Relaxed structures: amorphous Hf75Al25 oxynitride with 28% N

A learned potential made each cell by melting and quenching, and DFT then relaxed it at 0 K.

A cell of the glass, with its volume free (Al9Hf28N17O44), relaxed in r2SCAN+rVV10:
98
Lattice="10.7349 0 0 0 10.7349 0 0 0 10.7349" pbc="T T T"
O 2.584 2.381 0.343
Hf 4.532 2.692 0.431
O 9.092 4.031 0.443
Hf 1.463 7.106 0.38
O 10.405 9.955 0.46
N 6.47 6.026 0.677
Hf 6.783 0.597 0.78
Al 0.495 0.734 0.858
N 0.923 5.157 0.914
O 5.157 8.678 0.938
O 4.794 0.669 1.024
O 6.527 2.626 1.269
Hf 9.252 8.567 1.356
Hf 7.41 4.428 1.465
O 1.975 0.191 1.713
N 2.302 8.198 1.839
O 0.257 2.14 1.904
O 7.785 10.134 1.95
O 3.854 3.489 2.219
Hf 5.888 7.263 2.201
Hf 3.736 9.903 2.156
Hf 10.705 4.075 2.321
O 10.319 7.055 2.545
Hf 2.363 1.983 2.701
O 7.759 7.623 2.731
N 8.702 4.653 3.122
O 10.058 9.518 3.171
Hf 3.202 4.976 3.439
O 5.23 5.738 3.373
Hf 1.008 8.36 3.381
N 3.952 0.827 3.463
O 4.71 8.558 3.477
O 8.549 1.688 3.604
N 1.458 3.944 3.697
Hf 8.322 10.527 3.962
Hf 8.905 6.67 4.078
Al 8.242 3.257 4.332
O 2.394 6.788 4.338
O 1.571 1.51 4.519
O 2.29 9.467 4.459
O 6.462 3.159 4.633
O 6.508 10.698 4.711
Hf 5.234 1.424 4.841
O 10.689 7.365 5.138
N 3.757 4.233 5.213
Hf 3.823 8.163 5.215
O 8.22 8.422 5.207
Hf 5.752 5.001 5.299
N 7.817 5.671 5.626
O 9.354 0.089 5.749
Hf 1.955 3.195 5.744
O 9.311 3.256 5.746
Al 1.366 6.477 5.779
O 5.357 7.015 5.855
Hf 2.193 0.184 6.003
Al 9.874 1.679 6.329
N 3.759 1.632 6.352
O 3.977 9.718 6.419
N 0.79 4.939 6.484
Hf 9.889 8.941 6.507
Hf 7.158 7.468 6.742
O 0.814 1.7 6.804
O 2.556 7.151 6.93
N 0.987 9.511 6.945
Hf 9.33 5.001 7.146
O 5.691 4.504 7.26
O 6.12 1.2 7.473
N 9.113 7.075 7.602
O 6.645 9.198 7.744
O 8.975 1.726 7.836
Hf 4.597 2.901 7.779
N 2.62 3.329 8.162
Hf 4.593 10.63 8.156
Hf 7.702 0.192 8.4
Hf 1.656 4.998 8.371
N 9.393 9.653 8.413
O 2.517 0.285 8.456
Al 2.749 7.89 8.531
O 8.042 4.276 8.577
O 6.394 6.681 8.593
Al 6.44 4.947 8.861
O 4.229 8.722 8.92
Hf 0.606 10.218 8.906
N 10.55 4.45 8.953
Al 9.154 7.971 9.219
O 4.308 1.617 9.345
Al 2.255 1.895 9.365
Hf 9.547 2.657 9.506
O 2.646 6.395 9.536
O 1.549 8.618 9.603
O 5.324 3.9 9.72
N 0.447 1.426 9.831
O 6.159 10.406 9.769
Hf 5.998 8.219 9.86
O 8.11 1.293 10.168
O 7.905 8.518 10.429
Al 10.181 5.339 10.521
N 10.087 7.17 10.574

A cell of the glass, with its volume free (Al10Hf29N18O46), relaxed in r2SCAN+rVV10:
103
Lattice="10.596 0 0 0 10.596 0 0 0 10.596" pbc="T T T"
Al 1.424 3.961 0.029
Hf 5.276 9.774 0.05
O 10.505 3.087 0.092
Hf 2.627 6.526 0.075
N 0.888 0.127 0.161
O 2.605 2.712 0.276
O 5.122 2.925 0.3
N 6.687 6.204 0.353
O 8.99 9.344 0.384
O 8.635 1.423 0.822
O 8.077 3.94 0.895
O 4.303 5.641 1.218
Hf 0.223 9.039 1.16
O 6.605 8.796 1.274
O 1.845 5.012 1.412
Hf 2.157 1.145 1.493
Al 8.232 5.538 1.635
O 6.051 0.685 1.709
Al 5.031 2.202 1.886
Hf 8.075 10.481 1.9
O 8.558 7.249 1.959
Hf 9.37 2.797 2.139
O 1.572 7.404 2.078
Hf 5.712 6.98 2.16
O 9.836 4.878 2.376
Al 3.41 4.982 2.636
O 1.672 9.98 2.628
O 3.83 1.097 2.667
Al 0.659 5.877 2.694
O 4.302 8.797 2.701
N 0.869 2.189 2.842
O 6.898 5.426 2.864
O 4.437 3.541 3.021
Al 2.589 8.525 2.998
N 9.761 9.417 2.967
O 9.022 1.15 3.295
O 4.197 6.303 3.55
Hf 5.211 10.449 3.648
O 7.875 3.135 3.753
O 1.901 5.078 3.805
Hf 8.74 7.946 3.861
O 7.179 10.18 3.851
Hf 0.265 0.429 4.004
O 10.493 6.815 4.101
O 6.436 7.603 4.053
Al 7.155 4.591 4.359
O 5.674 1.621 4.624
Hf 1.387 3.28 4.7
O 2.502 8.145 4.719
Al 4.688 3.107 4.769
Hf 7.84 1.321 5.054
Hf 4.619 7.467 5.137
O 10.156 2.533 5.235
N 1.833 0.59 5.436
O 4.591 9.584 5.396
O 5.753 4.367 5.458
O 8.236 5.412 5.525
O 9.607 0.074 5.58
Hf 1.365 6.498 5.585
N 3.151 3.168 5.724
O 8.57 8.197 5.874
N 0.854 4.679 6.349
Hf 2.167 9.4 6.426
Hf 9.443 3.891 6.513
N 7.579 2.794 6.616
N 3.399 6.327 6.571
Al 2.747 1.645 6.659
O 5.919 7.828 6.736
N 7.346 0.095 6.855
N 0.59 7.913 6.903
Hf 7.739 6.781 6.998
Al 6.246 3.97 7.25
Hf 9.517 9.545 7.182
Hf 5.528 9.968 7.329
O 4.181 0.922 7.378
Hf 2.767 4.527 7.641
O 9.083 5.412 7.939
N 3.545 8.974 7.863
O 6.265 5.672 8.003
O 1.023 10.277 7.995
O 4.75 3.5 8.115
Hf 7.671 1.513 8.329
N 2.104 2.334 8.3
O 9.631 2.811 8.302
Hf 4.6 7.215 8.349
O 8.743 7.931 8.444
O 9.269 0.331 8.68
Hf 0.091 6.756 8.716
O 7.147 3.541 9.078
O 6.213 8.647 9.125
O 5.934 0.661 9.198
Hf 0.392 1.381 9.153
Hf 3.996 1.922 9.32
N 1.291 5.196 9.258
N 3.828 5.561 9.262
Hf 2.393 9.464 9.555
Hf 8.99 4.214 9.727
Hf 5.571 4.73 10.088
N 1.054 7.925 10.093
O 9.327 6.167 10.348
Hf 7.858 7.769 10.384
N 3.89 8.153 10.391
N 3.574 0.295 10.526

A cell of the glass, with its volume free (Al9Hf28N17O44), relaxed in r2SCAN+rVV10:
98
Lattice="10.5918 0 0 0 10.5918 0 0 0 10.5918" pbc="T T T"
Hf 0.51 6.022 0.045
Al 7.395 2.016 0.518
Hf 10.166 2.412 0.474
Hf 1.806 10.456 0.582
Hf 5.419 4.723 0.735
Hf 4.496 7.929 0.705
Al 4.893 0.325 0.758
Hf 2.697 3.224 0.932
O 1.044 8.592 1.037
O 3.414 1.318 1.078
O 6.078 1.443 1.512
O 9.671 6.329 1.53
Hf 7.948 7.332 1.463
O 0.029 0.548 1.592
O 1.485 5.228 1.606
O 8.293 9.237 1.697
O 5.85 6.613 1.823
O 5.289 9.521 1.824
O 8.635 2.278 1.919
O 1.091 2.68 2.082
N 4.194 3.881 2.275
O 3.307 7.78 2.304
O 2.43 10.279 2.724
Hf 8.925 0.131 2.818
O 6.854 4.238 2.82
Al 0.211 5.59 2.91
Hf 1.405 8.421 3.016
Hf 5.427 2.073 3.35
Al 6.29 5.83 3.428
Hf 1.248 1.214 3.491
O 7.742 6.868 3.459
Hf 4.253 9.301 3.595
Hf 8.387 3.174 3.828
O 10.077 4.272 3.775
O 0.115 9.952 3.799
N 7.262 1.397 4.01
N 0.311 7.048 3.966
Hf 3.641 4.47 4.16
N 4.538 0.593 4.402
O 2.375 2.622 4.433
O 8.4 9.553 4.519
N 10.065 1.77 4.575
O 1.818 5.031 4.734
N 5.824 8.635 4.736
N 5.127 5.833 4.848
Al 7.587 8.014 4.788
N 2.817 8.291 4.904
N 4.943 3.187 5.092
Hf 6.523 0.015 5.463
O 7.886 4.429 5.466
Hf 0.623 3.449 5.585
Hf 1.229 6.693 5.76
Hf 9.937 10.551 5.757
N 1.754 0.535 6.051
Hf 3.643 1.764 6.104
Hf 4.572 7.505 6.176
Al 2.199 9.398 6.24
O 8.043 7.213 6.284
Hf 6.011 4.443 6.386
Al 8.781 5.616 6.491
N 8.131 0.349 6.632
O 0.542 8.615 6.607
N 10.553 5.322 6.727
O 2.143 3.058 6.939
O 2.933 6.268 6.916
O 5.332 0.76 6.994
O 5.993 8.747 7.282
O 3.408 8.934 7.432
N 10.315 2.751 7.51
O 4.456 3.734 7.509
O 5.426 6.147 7.616
O 6.919 2.908 7.655
O 10.244 0.206 7.808
Hf 8.594 1.719 8.004
O 7.916 5.412 8.037
Hf 1.36 1.385 8.071
O 3.459 1.232 8.323
Al 0.16 4.342 8.333
Hf 7.076 7.413 8.441
Hf 4.792 9.912 8.498
Hf 3.522 5.21 8.581
Hf 10.549 8.866 8.584
Hf 5.281 2.479 8.885
O 8.736 8.288 9.086
O 0.89 7.261 9.173
O 1.659 4.782 9.279
O 1.375 10.111 9.287
Al 8.03 4.741 9.685
O 5.824 8.425 9.745
O 5.717 0.698 9.78
N 8.748 1.427 10.028
N 9.822 4.42 10.008
O 1.335 1.981 10.145
N 4.092 3.694 10.076
O 4.192 6.22 10.249
N 6.762 3.546 10.31
O 7.333 6.248 10.379
O 3.697 9.669 10.445

A cell of the glass, with its volume free (Al10Hf29N18O46), relaxed in r2SCAN+rVV10:
103
Lattice="10.8926 0 0 0 10.8926 0 0 0 10.8926" pbc="T T T"
O 2.957 6.678 0.075
Al 6.753 3.264 0.162
O 4.346 1.495 0.296
O 9.529 8.562 0.535
Hf 2.422 2.094 0.621
O 8.505 3.438 0.767
O 0.108 4.74 0.801
O 6.152 10.618 1.045
Hf 9.642 1.576 1.118
O 1.314 9.311 1.24
O 3.768 9.108 1.31
Hf 5.556 8.181 1.397
N 2.772 3.948 1.466
Al 8.733 7.092 1.513
O 0.602 2.11 1.787
N 5.956 3.126 1.766
Al 10.621 9.067 1.911
O 9.685 10.582 2.025
O 7.909 1.446 2.231
N 2.739 0.885 2.301
Hf 4.815 1.155 2.282
N 7.406 8.24 2.298
O 8.129 5.595 2.368
N 5.125 6.422 2.377
Hf 7.739 10.313 2.372
O 10.181 7.414 2.542
Hf 0.877 4.23 2.683
Hf 4.624 4.368 2.692
Hf 7.832 3.516 2.945
Hf 2.543 9.698 2.938
O 9.931 3.629 3.294
Al 1.22 1.381 3.412
O 4.708 10.305 3.432
O 0.546 9.342 3.608
O 4.514 2.484 3.787
Hf 7 6.555 3.78
Al 4.054 6.919 3.85
O 2.717 7.979 3.886
O 0.811 5.754 4.017
O 3.508 5.273 4.18
N 1.573 3.029 4.32
N 6.575 4.603 4.284
O 7.319 10.473 4.318
O 10.624 1.057 4.429
Hf 10.752 7.617 4.475
O 2.156 0.257 4.693
N 8.201 2.355 4.828
O 8.677 7.185 4.875
N 5.395 7.653 4.889
Hf 3.294 1.995 5.24
Hf 5.555 9.829 5.199
Hf 10.336 2.981 5.336
Hf 2.034 5.106 5.575
Hf 8.578 0.563 5.673
Al 7.417 3.757 5.703
N 9.837 9.592 5.904
Hf 0.576 10.864 6.132
O 4.993 0.898 6.15
O 9.052 4.472 6.179
O 3.477 3.651 6.34
N 0.284 6.851 6.435
O 3.03 6.582 6.59
O 4.136 9.417 6.605
Hf 8.613 8.152 6.661
N 6.753 8.941 6.758
N 10.079 1.447 6.909
N 0.885 3.922 6.905
Hf 4.815 7.544 6.871
O 2.197 1.273 7.071
N 6.711 3.427 7.347
O 1.711 9.598 7.264
O 7.42 0.722 7.504
Al 5.821 1.856 7.513
Hf 10.381 5.224 7.638
Hf 1.61 7.627 7.793
O 8.7 6.581 8.037
Hf 3.479 10.78 7.961
Hf 2.52 3.11 8.067
O 5.765 6.261 8.059
Al 7.069 9.948 8.238
O 4.265 1.846 8.434
Hf 7.341 4.953 8.464
Hf 8.913 1.951 8.655
O 8.584 9.137 8.697
O 3.566 7.844 8.786
O 5.564 10.433 9.029
N 9.157 4.013 9.067
O 3.3 4.767 9.095
N 0.533 6.134 9.198
O 0.774 8.597 9.501
Hf 9.792 7.804 9.671
Hf 4.653 6.186 9.788
O 2.838 10.566 9.795
O 6.84 1.884 9.921
O 1.58 3.006 9.884
O 6.21 4.699 10.13
N 9.734 1.066 10.16
Al 5.67 0.629 10.407
Hf 1.773 5.095 10.494
O 5.852 7.599 10.505
Hf 2.502 8.788 10.614
Al 9.486 4.646 10.772
O 8.845 6.279 10.783

A cell of the glass, with its volume free (Al9Hf28N17O44), relaxed in r2SCAN+rVV10:
98
Lattice="10.557 0 0 0 10.557 0 0 0 10.557" pbc="T T T"
O 7.068 5.38 0.042
O 9.747 8.255 0.259
Hf 6.873 1.4 0.417
Hf 5.035 9.205 0.392
Hf 3.27 1.28 0.696
Hf 0.13 2.352 0.733
Hf 1.067 9.418 0.737
Al 2.133 4.799 1.002
Hf 8.635 6.244 1.017
Al 8.386 9.245 0.976
N 5.155 0.531 1.125
N 3.481 3.487 1.144
Hf 5.104 4.858 1.129
O 6.251 3.12 1.445
N 1.182 0.794 1.483
O 8.824 2.072 1.556
O 3.124 6.039 1.82
O 7.375 10.441 1.902
N 0.932 3.778 2.013
O 8.643 4.665 2.233
O 7.986 7.77 2.192
N 4.953 8.469 2.289
O 9.708 9.724 2.44
N 1.683 8.772 2.512
O 10.307 6.462 2.617
N 3.524 1.275 2.873
N 6.035 5.459 2.867
Hf 2.755 3.08 3.149
Hf 8.675 0.838 3.162
Hf 7.133 3.685 3.168
Hf 3.25 7.581 3.218
Hf 5.185 10.525 3.174
Hf 6.424 7.492 3.445
Hf 10.285 4.653 3.502
Hf 2.002 0.02 3.662
Hf 10.529 8.191 3.652
O 6.725 1.462 3.828
O 9.006 2.895 4.133
O 1.348 1.921 4.322
O 6.52 9.406 4.416
N 3.615 9.62 4.496
O 1.598 7.223 4.588
O 1.448 4.611 4.746
N 4.551 7.04 4.813
O 8.898 0.15 5.04
O 3.69 3.343 4.957
O 0.695 9.781 5.024
O 6.473 3.907 5.139
O 7.281 6.667 5.13
O 9.302 5.065 5.277
O 9.481 7.938 5.412
Hf 6.97 0.297 5.807
Hf 5.676 5.737 5.834
Al 5.116 3.068 5.943
Al 8.859 3.431 5.944
Al 4.156 8.527 5.918
Hf 1.719 2.985 5.962
O 5.316 1.408 6.349
Hf 1.808 6.246 6.317
Hf 9.808 9.627 6.476
O 7.945 2.104 6.652
Hf 8.657 6.481 6.652
O 10.453 3.127 6.817
O 5.409 9.439 6.922
O 2.774 1.934 7.335
N 3.27 7.368 7.297
N 4.994 4.219 7.366
O 2.075 4.471 7.423
N 7.988 10.197 7.419
N 0.171 6.384 7.479
O 8.451 4.63 7.66
N 6.451 6.622 7.674
O 0.062 0.431 7.863
O 2.786 10.098 7.895
Hf 4.541 0.576 7.987
O 8.903 8.012 8.13
Al 1.677 0.897 8.33
Hf 8.734 1.415 8.443
Al 4.652 6.572 8.396
Hf 6.896 8.724 8.438
Hf 0.104 4.533 8.507
Hf 6.669 4.542 8.774
Hf 3.395 3.726 8.937
Al 2.874 8.597 8.875
Al 10.256 7.415 9.183
O 7.159 2.58 9.278
O 4.644 8.1 9.264
O 5.945 10.475 9.282
O 4.365 1.996 9.444
O 1.239 8.231 9.417
O 9.871 2.859 9.466
O 1.763 1.953 9.742
N 4.621 5.231 9.67
O 1.674 4.694 9.87
O 9.805 5.829 9.954
O 8.547 0.302 10.167
O 7.07 8.479 10.447
N 3.018 9.772 10.517

A cell of the glass, with its volume free (Al10Hf29N18O46), relaxed in r2SCAN+rVV10:
103
Lattice="10.7752 0 0 0 10.7752 0 0 0 10.7752" pbc="T T T"
O 1.122 9.282 0.027
O 9.616 7.529 0.533
Hf 8.379 9.124 0.564
O 6.492 9.815 0.633
O 3.939 9.993 0.619
Hf 4.107 5.047 0.681
Hf 1.248 7.066 0.909
Hf 9.761 2.224 1.128
O 2.868 1.464 1.233
N 5.474 3.607 1.326
Hf 2.083 10.236 1.529
Hf 9.513 5.582 1.561
Hf 5.154 8.592 1.659
O 0.166 0.726 1.798
N 2.448 5.516 2.033
N 5.123 6.45 2.094
O 2.61 8.271 2.199
O 7.226 7.954 2.292
N 10.303 3.802 2.438
O 8.77 9.98 2.444
N 0.144 6.501 2.715
Al 3.341 1.777 2.876
Al 6.215 2.978 2.905
O 7.972 5.235 2.879
Al 6.669 6.387 3.129
O 0.62 9.445 3.119
Al 10.189 10.716 3.182
O 2.76 0.201 3.313
N 7.845 2.143 3.318
Hf 3.567 6.734 3.324
Hf 1.295 4.588 3.444
O 4.917 1.966 3.606
N 4.701 8.913 3.58
Al 7.862 8.973 3.615
Al 10.771 7.903 3.812
O 2.537 2.964 3.853
Hf 8.87 3.732 4.107
O 9.122 8.026 4.389
O 6.231 4.016 4.5
O 3.565 5.104 4.585
Hf 2.607 9.559 4.633
O 9.725 0.58 4.764
O 6.638 7.063 4.817
O 6.994 9.928 4.822
Hf 7.551 1.14 5.189
Hf 4.333 3.225 5.225
O 1.2 5.632 5.248
O 3.46 7.615 5.246
O 1.033 8.294 5.194
O 0.046 3.093 5.307
Hf 5.352 8.632 5.538
O 8.91 5.273 5.563
O 1.593 0.325 5.747
Al 0.12 1.336 5.886
O 8.358 2.858 5.933
O 3.983 10.084 6.045
O 5.879 1.8 6.243
Hf 8.324 7.196 6.252
Hf 3.114 5.956 6.47
Hf 0.107 4.678 6.647
Hf 6.989 4.283 6.679
N 4.845 4.682 6.794
O 3.433 2.296 6.861
N 9.32 8.86 7.016
Hf 0.474 8.309 7.067
O 6.719 8.418 7.143
Hf 2.897 0.401 7.432
O 7.995 0.781 7.361
O 10.201 6.524 7.501
O 4.382 7.345 7.578
O 10.609 1.219 7.662
N 1.928 4.459 7.719
O 1.95 7.11 7.75
N 7.594 5.931 7.823
Al 6.234 1.509 8.035
N 1.5 9.669 8.14
Hf 7.987 9.682 8.202
N 7.072 3.134 8.381
Hf 3.929 3.778 8.432
O 9.857 4.091 8.38
O 4.02 10.027 8.687
Hf 8.994 2.259 8.75
Hf 5.958 6.842 8.756
O 6.365 0.002 8.97
Hf 3.058 8.248 8.991
O 2.292 1.105 9.33
O 4.798 2.057 9.313
Hf 9.152 6.278 9.346
Hf 0.481 0.146 9.416
Hf 0.965 3.985 9.608
N 5.189 5.145 9.644
O 7.773 7.975 9.601
O 9.251 10.283 9.863
O 5.075 8.164 10.043
Al 5.216 9.997 10.04
N 10.77 2.202 10.153
N 2.866 3.733 10.315
Al 3.352 1.979 10.441
Hf 6.736 3.714 10.427
O 2.822 6.878 10.467
N 0.109 5.553 10.583
N 8.14 2.257 10.71
O 8.062 5.261 10.724
